Relaxed point defects in ErVO4 (I41/a)

Each is one defect in a periodic cell, named by the atoms that it adds and removes. Nearby atoms may have rearranged, and its site needn't be the most stable one. Unless it was free, the lattice is the bulk crystal's, which may come from another functional.

Er in place of one O atom (Er11O39V10, charge +4, atomic moments summing to 0.9 μB), loosely relaxed in r2SCAN:
60
Lattice="7.4835 2.4945 -5.5305 -2.4945 7.4835 -5.5305 7.4835 2.4945 5.5305" pbc="T T T"
O 4.172 7.23 -7.701
Er 7.494 6.341 -7.028
V 4.615 7.907 -6.228
O 6.281 8.251 -6.237
O 3.717 9.394 -6.077
O 1.23 7.928 -5.961
O 8.743 9.458 -5.943
O 6.163 5.621 -5.292
O 1.205 5.419 -5.064
O -1.32 7.096 -5.057
O 8.628 6.886 -4.966
O 3.74 6.984 -5.002
O 11.284 10.57 -4.928
Er 7.41 3.985 -4.532
Er 2.477 3.751 -4.193
V -0.065 6.282 -4.189
Er 2.384 8.76 -4.155
Er 7.518 8.777 -4.157
V 9.884 6.141 -4.057
V 5.099 6.155 -3.908
V 10.132 11.3 -3.916
O 4.165 4.829 -3.262
O -0.854 5.063 -3.294
O 5.756 7.621 -3.262
O 9.16 4.742 -3.196
O 10.653 7.451 -3.248
O 9.287 9.967 -3.202
O 6.164 2.588 -3.074
O 0.592 7.478 -3.102
O 13.3 7.538 -2.482
O 3.334 2.39 -2.398
O 6.621 5.054 -2.377
O 11.805 5.118 -2.436
O 1.799 4.945 -2.262
O 8.162 7.482 -2.33
O 3.153 7.603 -2.267
O 6.728 9.966 -2.339
Er 7.642 3.29 -1.463
V 12.512 6.397 -1.471
V 2.515 1.212 -1.417
Er 4.64 3.784 -1.383
V 2.483 6.263 -1.392
V 7.433 6.289 -1.367
Er 9.794 8.594 -1.394
Er 4.983 8.769 -1.401
Er 10.567 3.909 -1.254
O 1.237 2.081 -0.656
O 8.735 5.355 -0.655
O 13.742 5.541 -0.625
O 11.163 6.978 -0.565
O 3.778 5.587 -0.474
O 6.182 7.014 -0.453
O 6.383 4.345 0.236
O 8.783 3.068 0.426
O 3.659 2.985 0.46
O 11.455 4.596 0.597
V 7.51 3.766 1.45
Er 4.94 6.249 1.362
O 6.752 2.446 2.217
O 8.239 5.106 2.237

Er in place of one V atom (Er11O40V9, charge -2), loosely relaxed in r2SCAN:
60
Lattice="7.4835 2.4945 -5.5305 -2.4945 7.4835 -5.5305 7.4835 2.4945 5.5305" pbc="T T T"
O 5.708 9.97 -7.837
O 4.221 7.556 -7.747
Er 7.559 6.191 -6.964
V 5.03 8.769 -6.804
O 6.287 7.829 -6.063
O 1.176 7.963 -6.085
O 8.745 9.47 -5.992
O 6.412 10.186 -5.248
O 1.296 5.484 -5.071
O 6.312 5.473 -5.052
O 3.696 6.995 -5.073
O 8.748 6.944 -5.043
O -1.324 7.003 -5.046
O 11.209 10.522 -5.048
V -0.026 6.227 -4.205
V 5.017 6.248 -4.207
Er 7.501 8.699 -4.197
Er 7.483 3.744 -4.149
Er 2.529 3.766 -4.1
V 9.991 6.211 -4.095
Er 2.461 8.713 -4.102
V 9.969 11.253 -4.095
O 5.754 2.572 -3.252
O -0.744 4.952 -3.303
O 4.286 5.008 -3.253
O 0.703 7.471 -3.254
O 5.734 7.521 -3.305
O 9.216 4.916 -3.25
O 10.732 7.533 -3.227
O 9.222 9.932 -3.227
O 13.312 7.475 -2.405
O 6.65 9.983 -2.397
O 1.758 4.997 -2.301
O 6.769 4.998 -2.307
O 3.233 7.47 -2.306
O 3.401 2.546 -2.239
O 11.573 4.937 -2.235
O 8.253 7.411 -2.213
V 2.458 1.293 -1.496
V 12.507 6.198 -1.495
V 2.496 6.235 -1.383
Er 9.978 8.732 -1.385
Er 4.916 8.777 -1.437
Er 9.934 3.667 -1.333
Er 5.036 3.818 -1.336
V 7.437 6.2 -1.27
O 11.296 7.008 -0.552
O 1.257 1.967 -0.461
O 3.733 5.497 -0.463
O 13.712 5.519 -0.466
O 6.185 7.146 -0.527
O 6.244 2.087 -0.366
O 8.725 5.4 -0.367
O 6.074 4.79 0.277
O 3.781 2.999 0.534
O 11.192 4.491 0.535
Er 4.968 6.274 1.333
Er 7.485 3.738 1.381
O 6.445 2.319 2.476
O 8.528 5.158 2.481

V in place of one O atom (Er10O39V11, charge +1, atomic moments summing to 1.8 μB), loosely relaxed in r2SCAN:
60
Lattice="7.4835 2.4945 -5.5305 -2.4945 7.4835 -5.5305 7.4835 2.4945 5.5305" pbc="T T T"
O 6.544 7.714 -8.608
O 4.187 7.288 -7.871
V 5.077 8.567 -7.085
Er 7.516 6.289 -6.911
O 1.274 7.965 -6.078
O 6.305 8.028 -6.014
O 8.723 9.497 -6
O 6.228 5.487 -5.092
O 3.769 7.046 -5.054
O 8.701 6.998 -5.063
O 11.238 10.41 -5.1
O 1.203 5.487 -5.016
O -1.305 7.051 -5.034
Er 2.419 3.727 -4.231
Er 7.429 3.807 -4.214
V 9.962 6.201 -4.184
Er 2.51 8.729 -4.2
Er 7.484 8.778 -4.171
V 10.019 11.202 -4.182
V 4.966 6.208 -4.145
V -0.045 6.289 -4.137
O 5.881 2.41 -3.251
O 4.205 4.889 -3.341
O 9.19 4.946 -3.258
O 10.757 7.437 -3.292
O 0.683 7.584 -3.255
O 4.259 9.67 -3.281
O 9.201 9.989 -3.28
O 5.866 7.303 -3.109
O 3.185 2.475 -2.385
O 11.802 4.997 -2.351
O 1.738 4.998 -2.309
O 13.329 7.432 -2.323
O 3.219 7.452 -2.329
O 8.292 7.664 -2.345
O 6.598 10.059 -2.335
O 6.661 4.709 -2.196
V 7.326 6.391 -1.638
Er 4.784 3.669 -1.479
V 2.468 1.257 -1.388
Er 10.26 3.813 -1.382
V 2.498 6.218 -1.373
V 12.497 6.257 -1.382
Er 4.951 8.674 -1.366
Er 9.971 8.719 -1.425
O 6.425 2.142 -0.682
O 8.661 5.385 -0.656
V 7.503 3.861 -0.594
O 1.212 2.036 -0.493
O 3.782 5.438 -0.514
O 13.76 5.478 -0.491
O 11.176 7.005 -0.547
O 6.162 6.985 -0.44
O 3.723 2.916 0.415
O 11.3 4.579 0.437
O 8.875 3.101 0.572
O 6.152 4.351 0.607
Er 5 6.171 1.342
V 7.535 3.691 1.755
O 8.197 5.249 2.28

V in place of one O atom (Er10O39V11, charge +3, atomic moments summing to 1.8 μB), loosely relaxed in r2SCAN:
60
Lattice="7.4835 2.4945 -5.5305 -2.4945 7.4835 -5.5305 7.4835 2.4945 5.5305" pbc="T T T"
O 4.194 7.29 -7.855
Er 7.605 6.294 -6.966
V 4.771 8.196 -6.552
O 1.244 7.97 -6.054
O 6.399 8.043 -6.068
O 8.703 9.509 -6.001
O 3.854 7.254 -5.184
O 1.295 5.498 -5.082
O 6.308 5.505 -5.103
O -1.343 6.976 -5.05
O 8.728 6.995 -5.058
O 11.235 10.468 -5.082
Er 7.462 3.768 -4.294
Er 2.477 3.76 -4.22
V -0.024 6.242 -4.199
V 5.028 6.22 -4.225
Er 2.401 8.779 -4.176
Er 7.524 8.777 -4.179
V 10.01 11.244 -4.157
V 9.943 6.213 -4.126
O 4.27 4.977 -3.354
O 5.847 2.493 -3.28
O -0.768 5.024 -3.264
O 10.739 7.475 -3.253
O 9.212 9.981 -3.262
O 9.166 4.917 -3.232
O 5.825 7.315 -3.184
O 0.584 7.539 -3.218
O 3.233 2.461 -2.401
O 11.738 5.049 -2.356
O 13.408 7.412 -2.383
O 3.164 7.508 -2.36
O 8.243 7.507 -2.362
O 1.851 4.978 -2.296
O 6.627 9.978 -2.344
O 6.749 4.68 -2.124
Er 4.696 3.738 -1.465
V 7.422 6.269 -1.505
Er 9.888 8.691 -1.453
V 2.472 1.229 -1.442
Er 10.28 3.842 -1.378
V 2.502 6.269 -1.372
V 12.505 6.294 -1.415
Er 4.926 8.693 -1.409
O 6.236 2.22 -0.639
O 8.644 5.367 -0.575
O 1.227 1.998 -0.536
V 7.44 3.658 -0.547
O 13.738 5.493 -0.527
O 3.826 5.553 -0.52
O 6.244 6.971 -0.517
O 11.27 7.12 -0.516
O 3.689 2.987 0.436
O 11.267 4.586 0.437
O 8.745 3.016 0.563
O 6.163 4.463 0.579
Er 4.983 6.209 1.358
V 7.435 3.771 1.79
O 6.685 2.257 2.271
O 8.313 5.203 2.28

V in place of one O atom (Er10O39V11, charge +5, atomic moments summing to 1.9 μB), loosely relaxed in r2SCAN:
60
Lattice="7.4835 2.4945 -5.5305 -2.4945 7.4835 -5.5305 7.4835 2.4945 5.5305" pbc="T T T"
O 4.241 7.381 -7.774
Er 7.572 6.274 -6.973
V 4.724 8.233 -6.425
O 1.267 8.019 -6.081
O 6.359 8.071 -6.106
O 8.751 9.51 -5.986
O 6.292 5.481 -5.081
O -1.32 6.95 -5.114
O 8.737 6.992 -5.084
O 3.871 7.294 -5.139
O 11.249 10.43 -5.076
O 1.328 5.575 -5.037
Er 7.483 3.709 -4.312
Er 2.425 3.768 -4.241
V -0.05 6.218 -4.19
V 5.027 6.158 -4.181
Er 7.61 8.775 -4.216
V 9.996 11.242 -4.2
V 9.963 6.215 -4.144
Er 2.276 8.698 -4.071
O 4.247 4.922 -3.355
O 5.795 2.504 -3.331
O -0.769 4.955 -3.297
O 10.705 7.498 -3.25
O 4.167 9.643 -3.338
O 9.137 4.965 -3.241
O 0.499 7.529 -3.183
O 9.21 10.018 -3.244
O 5.903 7.186 -3.1
O 6.532 10.017 -2.458
O 3.171 2.449 -2.428
O 3.176 7.424 -2.371
O 8.226 7.658 -2.351
O 1.839 4.94 -2.28
O 11.725 5.054 -2.33
O 13.285 7.49 -2.294
O 6.679 4.68 -2.14
V 7.317 6.379 -1.655
V 2.468 1.225 -1.456
Er 4.676 3.637 -1.522
Er 10.264 3.822 -1.357
V 12.476 6.306 -1.372
Er 4.87 8.652 -1.396
Er 9.894 8.689 -1.436
V 2.527 6.201 -1.346
O 6.532 2.343 -0.882
O 8.619 5.474 -0.647
O 13.769 5.491 -0.558
O 1.257 1.992 -0.53
V 7.389 4.041 -0.524
O 3.89 5.491 -0.535
O 6.261 6.96 -0.507
O 11.24 7.144 -0.459
O 8.764 3.105 0.419
O 11.249 4.605 0.424
O 3.755 2.981 0.457
O 6.306 4.411 0.718
Er 4.951 6.199 1.403
V 7.734 3.504 1.911
O 8.266 5.096 2.332

V in place of one O atom (Er10O39V11, charge +7), loosely relaxed in r2SCAN:
60
Lattice="7.4835 2.4945 -5.5305 -2.4945 7.4835 -5.5305 7.4835 2.4945 5.5305" pbc="T T T"
O 4.186 7.415 -7.856
Er 7.643 6.344 -6.985
V 4.663 8.243 -6.487
O 6.28 8.048 -6.149
O 1.147 7.873 -6.019
O 8.582 9.408 -6.01
O 3.755 7.303 -5.261
O 6.394 5.538 -5.104
O -1.44 6.898 -5.062
O 8.782 6.99 -5.084
O 11.123 10.434 -5.007
Er 7.517 3.788 -4.273
V -0.122 6.153 -4.289
V 5.05 6.228 -4.303
Er 2.574 3.761 -4.244
V 10.026 6.212 -4.181
Er 7.498 8.729 -4.202
Er 2.22 8.707 -4.149
V 9.958 11.27 -4.078
O 4.32 5.045 -3.351
O 5.812 2.592 -3.325
O -0.784 4.931 -3.321
O 9.326 4.882 -3.317
O 0.519 7.394 -3.296
O 5.677 7.449 -3.328
O 10.766 7.479 -3.226
O 9.047 10.024 -3.163
O 3.306 2.48 -2.394
O 1.873 4.966 -2.363
O 8.171 7.482 -2.422
O 6.353 10.075 -2.364
O 11.771 5.077 -2.316
O 2.974 7.551 -2.294
O 6.952 4.755 -1.918
V 2.532 1.254 -1.477
Er 4.759 3.823 -1.545
Er 9.89 8.679 -1.518
Er 10.357 3.768 -1.42
V 12.533 6.283 -1.368
Er 4.763 8.554 -1.388
V 2.443 6.219 -1.343
V 7.624 6.515 -1.178
O 6.526 2.397 -0.884
O 1.316 2.004 -0.563
O 6.127 6.937 -0.554
O 8.828 5.258 -0.506
O 13.798 5.48 -0.549
O 3.846 5.586 -0.539
O 11.371 7.219 -0.469
V 7.48 3.921 -0.387
O 8.556 7.677 0.146
O 3.835 3.028 0.388
O 11.293 4.566 0.416
O 8.605 3.04 0.639
O 6.358 4.48 0.69
Er 4.91 6.228 1.377
O 6.56 2.227 2.14
V 7.569 3.609 2.305
O 8.398 5.137 2.267
O 6.102 4.78 3.114

V in place of one O atom (Er10O39V11, charge +2, atomic moments summing to 2.7 μB), loosely relaxed in r2SCAN:
60
Lattice="7.4835 2.4945 -5.5305 -2.4945 7.4835 -5.5305 7.4835 2.4945 5.5305" pbc="T T T"
O 4.175 7.305 -7.854
Er 7.598 6.287 -6.959
V 4.774 8.233 -6.557
O 1.244 7.967 -6.058
O 6.401 8.032 -6.056
O 8.718 9.512 -5.999
O 3.87 7.239 -5.186
O 1.294 5.516 -5.067
O 6.293 5.495 -5.106
O 8.737 6.993 -5.074
O 11.232 10.456 -5.086
O -1.345 6.998 -5.028
Er 7.448 3.784 -4.255
Er 2.442 3.742 -4.245
V -0.031 6.249 -4.185
V 5.019 6.209 -4.207
Er 2.425 8.785 -4.197
Er 7.522 8.772 -4.177
V 10.009 11.235 -4.164
V 9.942 6.217 -4.124
O 4.236 4.965 -3.361
O 5.847 2.469 -3.273
O 10.779 7.468 -3.267
O 4.204 9.708 -3.259
O 9.202 9.99 -3.267
O 9.179 4.909 -3.243
O -0.78 5.037 -3.241
O 5.832 7.31 -3.173
O 0.595 7.538 -3.208
O 3.224 2.462 -2.397
O 11.757 5.044 -2.357
O 13.406 7.413 -2.367
O 3.174 7.494 -2.365
O 8.303 7.539 -2.417
O 1.822 4.977 -2.305
O 6.625 9.976 -2.332
O 6.721 4.642 -2.153
Er 4.731 3.721 -1.466
V 7.385 6.333 -1.549
Er 9.89 8.681 -1.466
V 2.467 1.232 -1.433
Er 10.288 3.846 -1.37
V 2.5 6.255 -1.381
V 12.512 6.29 -1.406
Er 4.932 8.679 -1.392
O 6.235 2.227 -0.598
O 8.68 5.369 -0.594
O 1.217 1.997 -0.528
V 7.459 3.768 -0.547
O 3.813 5.529 -0.528
O 13.743 5.486 -0.516
O 6.202 6.988 -0.486
O 11.265 7.11 -0.524
O 3.678 2.974 0.433
O 11.28 4.597 0.433
O 8.77 3.029 0.546
O 6.137 4.451 0.604
Er 4.994 6.216 1.349
V 7.439 3.74 1.772
O 8.293 5.191 2.281

V in place of one O atom (Er10O39V11, charge +4, atomic moments summing to 0.9 μB), loosely relaxed in r2SCAN:
60
Lattice="7.4835 2.4945 -5.5305 -2.4945 7.4835 -5.5305 7.4835 2.4945 5.5305" pbc="T T T"
O 4.232 7.36 -7.773
Er 7.582 6.257 -6.978
V 4.724 8.213 -6.424
O 1.264 8.007 -6.085
O 6.36 8.047 -6.101
O 8.761 9.499 -5.974
O 6.279 5.485 -5.074
O -1.325 6.972 -5.089
O 8.732 6.984 -5.078
O 3.86 7.281 -5.137
O 11.256 10.438 -5.08
O 1.317 5.564 -5.031
Er 7.478 3.731 -4.294
Er 2.419 3.75 -4.235
V -0.054 6.221 -4.185
V 5.015 6.161 -4.169
Er 7.583 8.79 -4.194
V 10.012 11.239 -4.193
V 9.957 6.209 -4.141
Er 2.285 8.706 -4.074
O 4.184 9.617 -3.374
O 5.809 2.5 -3.32
O 4.232 4.924 -3.345
O -0.782 4.971 -3.283
O 10.723 7.485 -3.255
O 9.16 4.937 -3.243
O 0.515 7.519 -3.169
O 9.219 10.014 -3.247
O 5.883 7.202 -3.098
O 3.182 2.466 -2.411
O 3.178 7.433 -2.365
O 8.237 7.631 -2.374
O 6.542 10.034 -2.439
O 1.823 4.95 -2.286
O 11.74 5.045 -2.32
O 13.292 7.487 -2.289
O 6.655 4.696 -2.159
V 7.273 6.376 -1.649
V 2.459 1.228 -1.46
Er 4.715 3.647 -1.497
V 2.524 6.203 -1.351
V 12.474 6.308 -1.367
Er 4.881 8.691 -1.414
Er 9.867 8.667 -1.446
Er 10.269 3.809 -1.335
O 6.568 2.333 -0.884
O 8.637 5.482 -0.641
O 1.244 1.996 -0.526
V 7.47 4.032 -0.535
O 3.872 5.484 -0.534
O 13.766 5.501 -0.546
O 6.236 6.992 -0.494
O 11.235 7.142 -0.461
O 8.834 3.078 0.432
O 11.271 4.608 0.429
O 3.75 2.976 0.459
O 6.261 4.424 0.696
Er 4.968 6.186 1.384
V 7.636 3.571 1.786
O 8.263 5.117 2.301

V in place of one O atom (Er10O39V11, charge +6, atomic moments summing to 0.9 μB), loosely relaxed in r2SCAN:
60
Lattice="7.4835 2.4945 -5.5305 -2.4945 7.4835 -5.5305 7.4835 2.4945 5.5305" pbc="T T T"
O 4.175 7.442 -7.859
Er 7.592 6.274 -6.989
V 4.684 8.23 -6.486
O 6.306 8.032 -6.175
O 1.183 7.868 -5.998
O 8.669 9.39 -6.016
O 3.775 7.307 -5.247
O 6.346 5.549 -5.066
O 8.738 6.919 -5.07
O -1.414 6.954 -5.05
O 11.179 10.477 -5.022
Er 7.48 3.799 -4.289
V -0.104 6.188 -4.278
Er 2.546 3.724 -4.218
V 5.022 6.234 -4.247
V 9.989 6.172 -4.154
Er 7.568 8.692 -4.22
Er 2.275 8.754 -4.11
V 9.991 11.264 -4.083
O 5.809 2.61 -3.31
O 9.274 4.846 -3.281
O -0.787 4.974 -3.324
O 4.281 5.036 -3.308
O 0.578 7.404 -3.275
O 5.692 7.452 -3.306
O 10.681 7.488 -3.252
O 9.144 9.982 -3.203
O 3.281 2.429 -2.393
O 1.852 4.925 -2.355
O 8.168 7.493 -2.394
O 6.526 9.996 -2.422
O 11.735 5.105 -2.331
O 3.05 7.541 -2.32
O 13.268 7.574 -2.306
O 6.868 4.848 -1.919
V 2.514 1.206 -1.451
Er 4.712 3.773 -1.531
Er 9.897 8.675 -1.488
Er 10.375 3.759 -1.397
V 2.484 6.204 -1.392
V 12.491 6.359 -1.385
Er 4.787 8.672 -1.397
V 7.594 6.55 -1.152
O 6.534 2.386 -0.895
O 1.299 1.968 -0.551
O 13.784 5.569 -0.574
V 7.465 3.937 -0.488
O 8.805 5.265 -0.51
O 3.838 5.555 -0.531
O 6.106 6.994 -0.527
O 11.264 7.177 -0.422
O 8.548 7.677 0.176
O 3.805 3.01 0.405
O 11.286 4.54 0.441
O 8.742 2.959 0.463
O 6.384 4.441 0.699
Er 4.907 6.208 1.388
V 7.801 3.486 1.971
O 6.614 2.258 2.21
O 8.322 5.086 2.336

V in place of one Er atom (Er9O40V11, charge +2), loosely relaxed in r2SCAN:
60
Lattice="7.4835 2.4945 -5.5305 -2.4945 7.4835 -5.5305 7.4835 2.4945 5.5305" pbc="T T T"
O 4.189 7.521 -7.784
O 5.752 9.765 -7.582
Er 7.617 6.164 -6.919
V 4.933 8.618 -6.68
O 1.208 7.923 -6.049
O 8.592 9.294 -6.044
O 6.164 7.571 -5.799
O 1.27 5.441 -5.067
O 3.718 7.031 -5.064
O 6.186 10.325 -5.047
O 6.657 5.112 -4.886
O 8.787 6.842 -4.907
O -1.667 7.358 -4.883
O 11.167 10.618 -4.902
V -0.123 6.188 -4.317
V 5.11 6.28 -4.317
Er 2.592 3.749 -4.188
Er 2.39 8.723 -4.189
V 7.48 3.74 -4.103
Er 7.487 8.63 -4.113
V 10.024 6.11 -3.988
V 9.926 11.348 -3.986
O 6.072 2.893 -3.386
O 8.894 4.593 -3.389
O 4.382 5.044 -3.393
O 0.604 7.427 -3.396
O -0.674 5.023 -3.219
O 5.66 7.446 -3.22
O 10.776 7.503 -3.23
O 9.172 9.955 -3.229
O 3.647 2.422 -2.515
O 11.328 5.053 -2.506
O 1.933 4.848 -2.256
O 8.281 7.437 -2.257
O 3.062 7.62 -2.258
O 13.269 7.632 -2.3
O 6.686 9.82 -2.299
O 6.722 5.19 -2.05
V 2.615 1.181 -1.637
V 12.352 6.294 -1.631
Er 9.917 3.615 -1.389
Er 5.052 3.861 -1.388
V 2.495 6.235 -1.383
Er 9.979 8.726 -1.385
Er 4.858 8.798 -1.383
V 7.532 6.346 -1.15
O 1.49 2.024 -0.746
O 13.484 5.458 -0.739
O 6.09 2.033 -0.469
O 8.874 5.449 -0.474
O 3.882 5.669 -0.514
O 11.267 7.04 -0.512
O 6.304 7.391 -0.264
O 3.712 3.068 0.448
O 11.253 4.411 0.447
O 6.287 4.638 0.488
V 7.483 3.738 1.375
Er 4.979 6.332 1.419
O 6.587 2.542 2.264
O 8.377 4.938 2.259

V in place of one Er atom (Er9O40V11, charge +1, atomic moments summing to 0.9 μB), loosely relaxed in r2SCAN:
60
Lattice="7.4835 2.4945 -5.5305 -2.4945 7.4835 -5.5305 7.4835 2.4945 5.5305" pbc="T T T"
O 4.204 7.508 -7.797
O 5.747 9.801 -7.602
Er 7.574 6.164 -6.904
V 4.944 8.628 -6.71
O 1.223 7.945 -6.036
O 8.613 9.342 -6.041
O 3.608 9.505 -5.995
O 6.195 7.662 -5.824
O 1.242 5.461 -5.088
O 3.75 7.011 -5.085
O 6.209 10.363 -5.043
O 6.578 5.204 -4.896
O 8.799 6.878 -4.949
O -1.591 7.263 -4.891
O 11.155 10.581 -4.948
V -0.135 6.212 -4.279
V 5.127 6.256 -4.278
Er 2.561 3.764 -4.183
Er 2.422 8.707 -4.182
V 7.481 3.74 -4.134
Er 7.501 8.657 -4.119
V 10.004 6.1 -4.024
V 9.95 11.357 -4.023
O 6.011 2.835 -3.402
O 8.952 4.647 -3.402
O 0.64 7.417 -3.351
O 4.346 5.055 -3.349
O -0.7 5.004 -3.221
O 5.687 7.466 -3.221
O 10.759 7.475 -3.214
O 9.193 9.982 -3.211
O 3.564 2.453 -2.485
O 11.406 5.023 -2.48
O 1.883 4.868 -2.258
O 8.269 7.451 -2.269
O 3.108 7.598 -2.261
O 13.25 7.616 -2.301
O 6.705 9.839 -2.301
O 6.728 5.157 -2.07
V 2.6 1.201 -1.597
V 12.364 6.279 -1.595
Er 9.913 3.648 -1.398
Er 5.056 3.829 -1.398
V 2.493 6.235 -1.384
Er 9.98 8.727 -1.384
Er 4.898 8.796 -1.372
V 7.523 6.336 -1.18
O 1.434 2.009 -0.709
O 13.534 5.47 -0.709
O 8.859 5.458 -0.467
O 3.86 5.622 -0.513
O 11.249 7.017 -0.502
O 6.275 7.3 -0.29
O 3.726 3.043 0.449
O 11.238 4.438 0.451
O 6.264 4.6 0.491
V 7.484 3.739 1.377
Er 4.966 6.306 1.413
O 6.623 2.522 2.268
O 8.341 4.96 2.267
